Relaxed structures from a DFT study of CF3COOH adsorbed on Co(0001), with a full layer of H in fcc hollows

They can include metastable forms and reference structures, such as a clean host or a free molecule. Learned potentials proposed many of the starting structures, and made any amorphous part.

A slab (C2Co64F3H17O2, net moment 115.7 μB), relaxed in r2SCAN+rVV10 with the first 32 atoms held:
88
Lattice="9.8533 0 0 -4.9267 8.5332 0 0 0 28" pbc="T T F"
Co 0 1.422 5
Co 2.463 1.422 5
Co 4.927 1.422 5
Co 7.39 1.422 5
Co -1.232 3.555 5
Co 1.232 3.555 5
Co 3.695 3.555 5
Co 6.158 3.555 5
Co -2.463 5.689 5
Co 0 5.689 5
Co 2.463 5.689 5
Co 4.927 5.689 5
Co -3.695 7.822 5
Co -1.232 7.822 5
Co 1.232 7.822 5
Co 3.695 7.822 5
Co 1.232 0.711 7.001
Co 3.695 0.711 7.001
Co 6.158 0.711 7.001
Co 8.622 0.711 7.001
Co 0 2.844 7.001
Co 2.463 2.844 7.001
Co 4.927 2.844 7.001
Co 7.39 2.844 7.001
Co -1.232 4.978 7.001
Co 1.232 4.978 7.001
Co 3.695 4.978 7.001
Co 6.158 4.978 7.001
Co -2.463 7.111 7.001
Co 0 7.111 7.001
Co 2.463 7.111 7.001
Co 4.927 7.111 7.001
Co -0.024 1.436 9.055
Co 2.439 1.436 9.056
Co 4.902 1.435 9.054
Co 7.365 1.436 9.054
Co -1.256 3.569 9.054
Co 1.207 3.57 9.055
Co 3.67 3.569 9.052
Co 6.134 3.568 9.052
Co -2.487 5.704 9.053
Co -0.025 5.704 9.054
Co 2.438 5.703 9.052
Co 4.902 5.703 9.05
Co -3.719 7.837 9.052
Co -1.256 7.837 9.055
Co 1.206 7.837 9.054
Co 3.67 7.837 9.052
Co 1.211 0.724 11.042
Co 3.669 0.725 11.039
Co 6.136 0.727 11.04
Co 8.595 0.726 11.034
Co -0.024 2.858 11.038
Co 2.439 2.86 11.036
Co 4.904 2.853 11.033
Co 7.365 2.857 11.037
Co -1.255 4.993 11.037
Co 1.208 4.99 11.034
Co 3.668 4.993 11.032
Co 6.135 4.987 11.022
Co -2.481 7.13 11.039
Co -0.027 7.123 11.037
Co 2.44 7.126 11.032
Co 4.899 7.127 11.027
H 4.893 4.274 11.942
H 6.142 6.42 11.933
H 2.441 0.009 11.979
H 4.908 0.013 11.96
H 7.37 0.011 11.964
H 9.83 0.016 11.956
H 1.211 2.144 11.965
H 3.675 2.146 11.961
H 6.138 2.15 11.968
H 8.6 2.146 11.962
H -0.021 4.278 11.963
H 2.446 4.282 11.961
H 7.376 4.273 11.952
H -1.259 6.41 11.971
H 1.21 6.411 11.956
H 3.679 6.405 11.956
H -3.864 7.447 14.316
O 6.063 5.105 14.421
F 2.741 5.981 14.57
O 5.111 7.149 14.604
F 3.617 4.007 14.732
C 5.13 5.818 14.651
C 3.751 5.28 15.095
F 3.66 5.353 16.431

A slab (C2Co64F3H17O2, net moment 115.7 μB), relaxed in r2SCAN+rVV10 with the first 32 atoms held:
88
Lattice="9.8533 0 0 -4.9267 8.5332 0 0 0 28" pbc="T T F"
Co 0 1.422 5
Co 2.463 1.422 5
Co 4.927 1.422 5
Co 7.39 1.422 5
Co -1.232 3.555 5
Co 1.232 3.555 5
Co 3.695 3.555 5
Co 6.158 3.555 5
Co -2.463 5.689 5
Co 0 5.689 5
Co 2.463 5.689 5
Co 4.927 5.689 5
Co -3.695 7.822 5
Co -1.232 7.822 5
Co 1.232 7.822 5
Co 3.695 7.822 5
Co 1.232 0.711 7.001
Co 3.695 0.711 7.001
Co 6.158 0.711 7.001
Co 8.622 0.711 7.001
Co 0 2.844 7.001
Co 2.463 2.844 7.001
Co 4.927 2.844 7.001
Co 7.39 2.844 7.001
Co -1.232 4.978 7.001
Co 1.232 4.978 7.001
Co 3.695 4.978 7.001
Co 6.158 4.978 7.001
Co -2.463 7.111 7.001
Co 0 7.111 7.001
Co 2.463 7.111 7.001
Co 4.927 7.111 7.001
Co -0.024 1.437 9.054
Co 2.438 1.437 9.055
Co 4.901 1.437 9.053
Co 7.365 1.437 9.053
Co -1.257 3.569 9.056
Co 1.206 3.57 9.055
Co 3.67 3.569 9.054
Co 6.134 3.57 9.055
Co -2.488 5.703 9.054
Co -0.025 5.703 9.053
Co 2.439 5.702 9.052
Co 4.902 5.703 9.053
Co -3.72 7.838 9.054
Co -1.257 7.837 9.053
Co 1.206 7.837 9.051
Co 3.671 7.838 9.051
Co 1.207 0.723 11.038
Co 3.669 0.725 11.035
Co 6.131 0.729 11.031
Co 8.604 0.73 11.033
Co -0.024 2.859 11.039
Co 2.44 2.86 11.038
Co 4.902 2.859 11.036
Co 7.366 2.857 11.045
Co -1.255 4.989 11.033
Co 1.209 4.991 11.037
Co 3.671 4.989 11.034
Co 6.135 4.993 11.038
Co -2.49 7.126 11.035
Co -0.022 7.126 11.031
Co 2.439 7.12 11.021
Co 4.905 7.126 11.033
H 7.373 0.015 11.93
H -1.254 6.411 11.948
H 3.678 6.408 11.945
H 2.444 0.011 11.965
H 4.904 0.012 11.955
H 9.827 0.011 11.964
H 1.212 2.146 11.961
H 3.674 2.145 11.962
H 6.137 2.147 11.967
H 8.6 2.145 11.973
H -0.019 4.281 11.964
H 2.443 4.281 11.966
H 4.905 4.281 11.962
H 7.369 4.277 11.965
H 1.209 6.413 11.955
H 6.138 6.412 11.964
H 7.008 1.071 14.339
O 2.984 7.441 14.438
F -0.423 7.06 14.533
O 6.292 0.477 14.62
C 1.857 7.774 14.664
F 1.101 5.539 14.764
C 0.756 6.779 15.097
F 0.607 6.838 16.429

A slab (C2Co64F3H17O2, net moment 115.7 μB), relaxed in r2SCAN+rVV10 with the first 32 atoms held:
88
Lattice="9.8533 0 0 -4.9267 8.5332 0 0 0 28" pbc="T T F"
Co 0 1.422 5
Co 2.463 1.422 5
Co 4.927 1.422 5
Co 7.39 1.422 5
Co -1.232 3.555 5
Co 1.232 3.555 5
Co 3.695 3.555 5
Co 6.158 3.555 5
Co -2.463 5.689 5
Co 0 5.689 5
Co 2.463 5.689 5
Co 4.927 5.689 5
Co -3.695 7.822 5
Co -1.232 7.822 5
Co 1.232 7.822 5
Co 3.695 7.822 5
Co 1.232 0.711 7.001
Co 3.695 0.711 7.001
Co 6.158 0.711 7.001
Co 8.622 0.711 7.001
Co 0 2.844 7.001
Co 2.463 2.844 7.001
Co 4.927 2.844 7.001
Co 7.39 2.844 7.001
Co -1.232 4.978 7.001
Co 1.232 4.978 7.001
Co 3.695 4.978 7.001
Co 6.158 4.978 7.001
Co -2.463 7.111 7.001
Co 0 7.111 7.001
Co 2.463 7.111 7.001
Co 4.927 7.111 7.001
Co -0.025 1.436 9.055
Co 2.438 1.435 9.053
Co 4.902 1.435 9.052
Co 7.365 1.437 9.054
Co -1.256 3.57 9.055
Co 1.206 3.57 9.052
Co 3.67 3.569 9.05
Co 6.135 3.571 9.052
Co -2.488 5.704 9.055
Co -0.026 5.703 9.055
Co 2.438 5.703 9.053
Co 4.903 5.703 9.053
Co -3.72 7.836 9.055
Co -1.257 7.836 9.054
Co 1.207 7.835 9.054
Co 3.67 7.836 9.054
Co 1.206 0.724 11.035
Co 3.67 0.727 11.034
Co 6.136 0.721 11.032
Co 8.598 0.725 11.039
Co -0.024 2.858 11.035
Co 2.439 2.856 11.031
Co 4.902 2.854 11.025
Co 7.367 2.86 11.038
Co -1.257 4.99 11.038
Co 1.204 4.994 11.035
Co 3.668 4.994 11.023
Co 6.141 4.994 11.041
Co -2.49 7.124 11.038
Co -0.021 7.124 11.038
Co 2.437 7.125 11.039
Co 4.904 7.124 11.038
H 6.138 2.14 11.949
H 2.431 4.272 11.943
H 4.917 4.278 11.936
H 2.441 0.012 11.96
H 4.906 0.012 11.958
H 7.37 0.011 11.964
H 9.833 0.012 11.964
H 1.213 2.145 11.956
H 8.599 2.145 11.965
H 3.674 2.156 11.959
H -0.019 4.279 11.963
H 7.364 4.279 11.978
H -1.25 6.414 11.96
H 1.214 6.41 11.969
H 3.672 6.418 11.955
H 6.134 6.405 11.972
H 5.871 3.876 14.308
O 3.63 4.559 14.438
F 3.617 1.12 14.581
O 5.355 3.105 14.599
F 1.937 2.477 14.734
C 4.076 3.471 14.657
C 3.199 2.279 15.102
F 3.242 2.175 16.439

A slab (C2Co64F3H17O2, net moment 115.7 μB), relaxed in r2SCAN+rVV10 with the first 32 atoms held:
88
Lattice="9.8533 0 0 -4.9267 8.5332 0 0 0 28" pbc="T T F"
Co 0 1.422 5
Co 2.463 1.422 5
Co 4.927 1.422 5
Co 7.39 1.422 5
Co -1.232 3.555 5
Co 1.232 3.555 5
Co 3.695 3.555 5
Co 6.158 3.555 5
Co -2.463 5.689 5
Co 0 5.689 5
Co 2.463 5.689 5
Co 4.927 5.689 5
Co -3.695 7.822 5
Co -1.232 7.822 5
Co 1.232 7.822 5
Co 3.695 7.822 5
Co 1.232 0.711 7.001
Co 3.695 0.711 7.001
Co 6.158 0.711 7.001
Co 8.622 0.711 7.001
Co 0 2.844 7.001
Co 2.463 2.844 7.001
Co 4.927 2.844 7.001
Co 7.39 2.844 7.001
Co -1.232 4.978 7.001
Co 1.232 4.978 7.001
Co 3.695 4.978 7.001
Co 6.158 4.978 7.001
Co -2.463 7.111 7.001
Co 0 7.111 7.001
Co 2.463 7.111 7.001
Co 4.927 7.111 7.001
Co -0.025 1.437 9.051
Co 2.439 1.437 9.052
Co 4.902 1.436 9.052
Co 7.364 1.437 9.054
Co -1.257 3.569 9.055
Co 1.206 3.569 9.054
Co 3.671 3.569 9.054
Co 6.134 3.569 9.055
Co -2.488 5.701 9.054
Co -0.024 5.701 9.056
Co 2.438 5.702 9.055
Co 4.902 5.701 9.054
Co -3.72 7.834 9.051
Co -1.256 7.835 9.053
Co 1.207 7.835 9.054
Co 3.67 7.835 9.053
Co 1.21 0.719 11.02
Co 3.67 0.723 11.033
Co 6.135 0.724 11.035
Co 8.594 0.727 11.031
Co -0.031 2.862 11.041
Co 2.442 2.86 11.029
Co 4.905 2.858 11.036
Co 7.367 2.854 11.037
Co -1.252 4.989 11.037
Co 1.206 4.988 11.044
Co 3.672 4.991 11.038
Co 6.133 4.994 11.038
Co -2.489 7.124 11.038
Co -0.023 7.123 11.032
Co 2.44 7.124 11.038
Co 4.904 7.118 11.032
H 9.828 0.007 11.936
H 1.201 2.143 11.934
H 2.445 0.011 11.957
H 4.906 0.009 11.952
H 7.37 0.011 11.961
H 3.678 2.143 11.954
H 6.135 2.143 11.965
H 8.608 2.146 11.97
H -0.017 4.273 11.981
H 2.443 4.28 11.966
H 4.906 4.277 11.963
H 7.366 4.279 11.957
H -1.254 6.412 11.958
H 1.211 6.41 11.963
H 3.675 6.412 11.964
H 6.139 6.414 11.967
H 1.204 2.92 14.377
O 0.645 0.641 14.475
F 4.074 0.795 14.538
O 2.005 2.442 14.647
C 1.71 1.143 14.687
F -2.12 7.586 14.749
C 2.956 0.326 15.1
F 3.1 0.387 16.432

A slab (C2Co64F3H17O2, net moment 115.9 μB), relaxed in r2SCAN+rVV10 with the first 32 atoms held:
88
Lattice="9.8533 0 0 -4.9267 8.5332 0 0 0 28" pbc="T T F"
Co 0 1.422 5
Co 2.463 1.422 5
Co 4.927 1.422 5
Co 7.39 1.422 5
Co -1.232 3.555 5
Co 1.232 3.555 5
Co 3.695 3.555 5
Co 6.158 3.555 5
Co -2.463 5.689 5
Co 0 5.689 5
Co 2.463 5.689 5
Co 4.927 5.689 5
Co -3.695 7.822 5
Co -1.232 7.822 5
Co 1.232 7.822 5
Co 3.695 7.822 5
Co 1.232 0.711 7.001
Co 3.695 0.711 7.001
Co 6.158 0.711 7.001
Co 8.622 0.711 7.001
Co 0 2.844 7.001
Co 2.463 2.844 7.001
Co 4.927 2.844 7.001
Co 7.39 2.844 7.001
Co -1.232 4.978 7.001
Co 1.232 4.978 7.001
Co 3.695 4.978 7.001
Co 6.158 4.978 7.001
Co -2.463 7.111 7.001
Co 0 7.111 7.001
Co 2.463 7.111 7.001
Co 4.927 7.111 7.001
Co 4.903 1.441 9.046
Co 7.365 1.443 9.041
Co -1.25 3.566 9.037
Co 3.666 3.565 9.035
Co -0.031 5.7 9.044
Co 2.445 5.699 9.042
Co 4.906 5.701 9.049
Co -3.718 7.842 9.035
Co -1.26 7.832 9.047
Co 3.676 7.831 9.039
Co -0.019 1.438 9.073
Co 2.437 1.436 9.077
Co 1.206 3.566 9.072
Co 6.134 3.572 9.053
Co -2.49 5.701 9.054
Co 1.208 7.836 9.057
Co 3.715 0.7 11.006
Co 6.139 0.721 11.047
Co 8.559 0.698 10.988
Co 4.909 2.863 11.03
Co 7.358 2.864 11.02
Co -1.263 4.995 11.026
Co 1.21 5.04 10.997
Co 3.686 4.989 11.014
Co 6.134 4.991 11.04
Co -2.489 7.116 11.03
Co -0.017 7.125 11.046
Co 2.438 7.127 11.04
Co 4.913 7.111 11.014
Co 1.216 0.734 11.098
Co 2.426 2.845 11.088
Co -0.011 2.857 11.097
H 3.721 2.11 11.94
H 8.553 2.104 11.914
H -0.015 4.345 11.935
H 2.441 4.34 11.91
H 3.674 6.414 11.933
H -2.424 8.519 11.946
H 4.849 8.513 11.905
H 4.925 0.003 11.983
H 7.362 0.001 11.975
H 6.139 2.146 11.958
H 4.906 4.278 11.967
H 7.371 4.279 11.963
H -1.254 6.412 11.957
H 1.221 6.423 11.98
H 6.136 6.41 11.968
O 1.215 2.145 12.562
C 1.476 2.249 13.926
H 2.34 1.627 14.191
H 1.001 4.1 14.166
F -0.1 0.505 14.341
O 1.778 3.545 14.32
F -0.801 2.555 14.519
C 0.258 1.742 14.713
F 0.518 1.716 16.024

A slab (C2Co64F3H17O2, net moment 98.7 μB), relaxed in rev-vdW-DF2 with the first 32 atoms held:
88
Lattice="9.8918 0 0 -4.9459 8.5665 0 0 0 28.1092" pbc="T T F"
Co 0 1.428 5.019
Co 2.473 1.428 5.019
Co 4.946 1.428 5.019
Co 7.419 1.428 5.019
Co -1.237 3.569 5.019
Co 1.237 3.569 5.019
Co 3.709 3.569 5.019
Co 6.182 3.569 5.019
Co -2.473 5.711 5.019
Co 0 5.711 5.019
Co 2.473 5.711 5.019
Co 4.946 5.711 5.019
Co -3.709 7.853 5.019
Co -1.237 7.853 5.019
Co 1.237 7.853 5.019
Co 3.709 7.853 5.019
Co 1.237 0.714 7.028
Co 3.709 0.714 7.028
Co 6.182 0.714 7.028
Co 8.656 0.714 7.028
Co 0 2.855 7.028
Co 2.473 2.855 7.028
Co 4.946 2.855 7.028
Co 7.419 2.855 7.028
Co -1.237 4.997 7.028
Co 1.237 4.997 7.028
Co 3.709 4.997 7.028
Co 6.182 4.997 7.028
Co -2.473 7.139 7.028
Co 0 7.139 7.028
Co 2.473 7.139 7.028
Co 4.946 7.139 7.028
Co -0.001 1.429 9.049
Co 2.472 1.428 9.049
Co 4.944 1.428 9.049
Co 7.417 1.428 9.048
Co -1.238 3.57 9.049
Co 1.235 3.57 9.048
Co 3.708 3.57 9.047
Co 6.181 3.569 9.047
Co -2.473 5.712 9.048
Co -0.001 5.712 9.048
Co 2.471 5.712 9.047
Co 4.944 5.712 9.045
Co -3.71 7.854 9.047
Co -1.237 7.854 9.048
Co 1.235 7.854 9.049
Co 3.708 7.854 9.046
Co 1.235 0.715 11.032
Co 3.708 0.716 11.031
Co 6.181 0.716 11.032
Co 8.652 0.716 11.028
Co -0.002 2.857 11.031
Co 2.471 2.857 11.03
Co 4.944 2.856 11.028
Co 7.417 2.857 11.03
Co -1.238 4.998 11.03
Co 1.234 4.998 11.029
Co 3.708 4.998 11.025
Co 6.181 4.995 11.023
Co -2.473 7.141 11.029
Co -0.002 7.139 11.031
Co 2.47 7.141 11.027
Co 4.943 7.141 11.023
H 9.884 0.003 11.948
H 4.935 4.284 11.945
H -3.711 6.433 11.936
H 3.709 6.425 11.944
H 2.467 0.001 11.956
H 4.942 0.004 11.953
H 7.415 0.002 11.954
H 1.232 2.144 11.954
H 3.706 2.146 11.953
H 6.177 2.147 11.954
H 8.649 2.145 11.953
H -0.004 4.287 11.954
H 2.471 4.289 11.951
H 7.416 4.284 11.95
H -1.246 6.428 11.954
H 1.232 6.428 11.952
H -3.76 7.527 14.427
O 6.09 5.168 14.519
F 2.791 6.195 14.67
O 5.23 7.267 14.714
C 5.187 5.927 14.758
F 3.587 4.171 14.851
C 3.777 5.45 15.208
F 3.687 5.537 16.555

A slab (C2Co64F3H17O2, net moment 100.5 μB), relaxed in vdW-DF2 with the first 32 atoms held:
88
Lattice="10.2031 0 0 -5.1016 8.8362 0 0 0 28.994" pbc="T T F"
Co 0 1.472 5.178
Co 2.55 1.472 5.178
Co 5.102 1.472 5.178
Co 7.652 1.472 5.178
Co -1.276 3.681 5.178
Co 1.276 3.681 5.178
Co 3.826 3.681 5.178
Co 6.377 3.681 5.178
Co -2.55 5.891 5.178
Co 0 5.891 5.178
Co 2.55 5.891 5.178
Co 5.102 5.891 5.178
Co -3.826 8.1 5.178
Co -1.276 8.1 5.178
Co 1.276 8.1 5.178
Co 3.826 8.1 5.178
Co 1.276 0.736 7.25
Co 3.826 0.736 7.25
Co 6.377 0.736 7.25
Co 8.928 0.736 7.25
Co 0 2.945 7.25
Co 2.55 2.945 7.25
Co 5.102 2.945 7.25
Co 7.652 2.945 7.25
Co -1.276 5.155 7.25
Co 1.276 5.155 7.25
Co 3.826 5.155 7.25
Co 6.377 5.155 7.25
Co -2.55 7.363 7.25
Co 0 7.363 7.25
Co 2.55 7.363 7.25
Co 5.102 7.363 7.25
Co -0.003 1.474 9.334
Co 2.548 1.473 9.334
Co 5.099 1.473 9.334
Co 7.649 1.474 9.334
Co -1.278 3.683 9.334
Co 1.272 3.683 9.333
Co 3.823 3.682 9.33
Co 6.374 3.682 9.332
Co -2.553 5.893 9.332
Co -0.003 5.893 9.333
Co 2.547 5.893 9.33
Co 5.099 5.893 9.329
Co -3.828 8.102 9.332
Co -1.278 8.101 9.333
Co 1.272 8.102 9.334
Co 3.823 8.102 9.331
Co 1.271 0.738 11.383
Co 3.822 0.739 11.381
Co 6.373 0.74 11.382
Co 8.922 0.739 11.38
Co -0.005 2.948 11.381
Co 2.546 2.948 11.379
Co 5.097 2.945 11.377
Co 7.647 2.947 11.38
Co -1.28 5.156 11.381
Co 1.27 5.157 11.378
Co 3.82 5.156 11.369
Co 6.373 5.155 11.371
Co -2.554 7.367 11.381
Co -0.005 7.365 11.381
Co 2.545 7.366 11.376
Co 5.096 7.367 11.373
H 2.542 0.003 12.277
H 5.094 0.005 12.272
H 7.644 0.003 12.273
H 10.194 0.003 12.272
H 1.267 2.213 12.273
H 3.818 2.214 12.272
H 6.368 2.216 12.273
H 8.919 2.214 12.272
H -0.008 4.423 12.273
H 2.546 4.425 12.266
H 5.085 4.422 12.257
H 7.645 4.42 12.267
H -1.287 6.632 12.275
H 1.267 6.631 12.27
H 3.821 6.626 12.261
H 6.37 6.636 12.261
O 6.134 5.139 14.947
H -4.138 7.519 14.926
F 2.766 6.009 14.994
F 3.659 4.001 15.197
C 5.189 5.85 15.177
O 5.17 7.207 15.168
C 3.781 5.3 15.572
F 3.63 5.372 16.932

A slab (C2Co64F3H17O2, net moment 99.1 μB), relaxed in rev-vdW-DF2 with the first 32 atoms held:
88
Lattice="9.8918 0 0 -4.9459 8.5665 0 0 0 28.1092" pbc="T T F"
Co 0 1.428 5.019
Co 2.473 1.428 5.019
Co 4.946 1.428 5.019
Co 7.419 1.428 5.019
Co -1.237 3.569 5.019
Co 1.237 3.569 5.019
Co 3.709 3.569 5.019
Co 6.182 3.569 5.019
Co -2.473 5.711 5.019
Co 0 5.711 5.019
Co 2.473 5.711 5.019
Co 4.946 5.711 5.019
Co -3.709 7.853 5.019
Co -1.237 7.853 5.019
Co 1.237 7.853 5.019
Co 3.709 7.853 5.019
Co 1.237 0.714 7.028
Co 3.709 0.714 7.028
Co 6.182 0.714 7.028
Co 8.656 0.714 7.028
Co 0 2.855 7.028
Co 2.473 2.855 7.028
Co 4.946 2.855 7.028
Co 7.419 2.855 7.028
Co -1.237 4.997 7.028
Co 1.237 4.997 7.028
Co 3.709 4.997 7.028
Co 6.182 4.997 7.028
Co -2.473 7.139 7.028
Co 0 7.139 7.028
Co 2.473 7.139 7.028
Co 4.946 7.139 7.028
Co 4.945 1.432 9.043
Co 7.415 1.431 9.041
Co 3.702 3.565 9.05
Co 6.18 3.572 9.041
Co -2.476 5.711 9.042
Co -0.004 5.712 9.043
Co 2.476 5.711 9.042
Co 4.949 5.709 9.038
Co 3.711 7.85 9.04
Co -1.24 7.852 9.044
Co 1.235 7.853 9.046
Co 0.003 1.431 9.062
Co 2.47 1.429 9.06
Co -1.229 3.566 9.054
Co 1.234 3.567 9.06
Co -3.709 7.861 9.052
Co 3.735 0.699 11.008
Co 6.183 0.715 11.031
Co 8.626 0.699 10.996
Co 4.953 2.858 11.021
Co 7.406 2.858 11.017
Co -1.246 5.007 11.021
Co 1.236 5.031 11.001
Co 3.715 5.006 11.015
Co 6.179 4.998 11.025
Co -2.471 7.13 11.023
Co 0 7.139 11.032
Co 2.471 7.141 11.03
Co 4.941 7.128 11.015
Co 1.239 0.72 11.078
Co 0.006 2.856 11.088
Co 2.458 2.85 11.071
H 3.752 2.121 11.933
H 8.597 2.116 11.924
H -2.473 4.283 11.944
H -0.013 4.348 11.932
H 2.481 4.34 11.917
H 4.934 4.283 11.947
H 6.176 6.433 11.948
H -2.426 8.535 11.94
H 4.891 8.532 11.912
H 4.947 0.001 11.958
H 7.413 0.001 11.958
H 6.178 2.148 11.952
H -1.245 6.425 11.953
H 1.237 6.432 11.96
H 3.71 6.424 11.95
O 1.244 2.144 12.536
C 1.518 2.271 13.911
H 2.446 1.722 14.153
H 0.882 4.085 14.174
O 1.716 3.591 14.302
F 0.128 0.363 14.371
F -0.788 2.347 14.554
C 0.363 1.643 14.728
F 0.659 1.656 16.044

A slab (C2Co64F3H17O2, net moment 101.2 μB), relaxed in vdW-DF2 with the first 32 atoms held:
88
Lattice="10.2031 0 0 -5.1016 8.8362 0 0 0 28.994" pbc="T T F"
Co 0 1.472 5.178
Co 2.55 1.472 5.178
Co 5.102 1.472 5.178
Co 7.652 1.472 5.178
Co -1.276 3.681 5.178
Co 1.276 3.681 5.178
Co 3.826 3.681 5.178
Co 6.377 3.681 5.178
Co -2.55 5.891 5.178
Co 0 5.891 5.178
Co 2.55 5.891 5.178
Co 5.102 5.891 5.178
Co -3.826 8.1 5.178
Co -1.276 8.1 5.178
Co 1.276 8.1 5.178
Co 3.826 8.1 5.178
Co 1.276 0.736 7.25
Co 3.826 0.736 7.25
Co 6.377 0.736 7.25
Co 8.928 0.736 7.25
Co 0 2.945 7.25
Co 2.55 2.945 7.25
Co 5.102 2.945 7.25
Co 7.652 2.945 7.25
Co -1.276 5.155 7.25
Co 1.276 5.155 7.25
Co 3.826 5.155 7.25
Co 6.377 5.155 7.25
Co -2.55 7.363 7.25
Co 0 7.363 7.25
Co 2.55 7.363 7.25
Co 5.102 7.363 7.25
Co 5.099 1.477 9.329
Co 7.647 1.477 9.327
Co -1.269 3.679 9.333
Co 3.816 3.678 9.331
Co 6.373 3.686 9.326
Co -2.556 5.891 9.327
Co -0.006 5.892 9.328
Co 2.552 5.891 9.327
Co 5.104 5.889 9.322
Co -3.828 8.109 9.332
Co -1.281 8.099 9.33
Co 1.273 8.101 9.332
Co 3.826 8.097 9.326
Co 0.004 1.478 9.353
Co 2.544 1.476 9.352
Co 1.272 3.677 9.351
Co 8.895 0.721 11.344
Co 1.273 5.191 11.349
Co 1.278 0.742 11.434
Co 3.854 0.721 11.357
Co 6.377 0.738 11.385
Co 0.002 2.948 11.44
Co 2.535 2.94 11.43
Co 5.108 2.948 11.371
Co 7.636 2.949 11.367
Co -1.288 5.167 11.37
Co 3.831 5.166 11.364
Co 6.372 5.156 11.376
Co -2.55 7.354 11.372
Co -0.001 7.364 11.385
Co 2.547 7.367 11.384
Co 5.094 7.351 11.363
H 8.87 2.188 12.24
H 2.556 4.474 12.233
H 5.05 8.804 12.225
H 5.105 -0.001 12.281
H 3.865 2.192 12.254
H 6.369 2.213 12.274
H 5.09 4.421 12.266
H 7.645 4.422 12.264
H -0.016 4.481 12.252
H -1.283 6.631 12.274
H 1.274 6.639 12.283
H 3.822 6.63 12.272
H 6.368 6.634 12.266
H -2.51 8.805 12.259
H 2.54 8.835 12.282
O 1.28 2.211 12.948
C 1.548 2.308 14.335
H 2.471 1.773 14.576
H 0.913 4.138 14.648
F 0.166 0.359 14.767
O 1.745 3.643 14.763
F -0.791 2.352 14.966
C 0.387 1.658 15.143
F 0.669 1.655 16.48
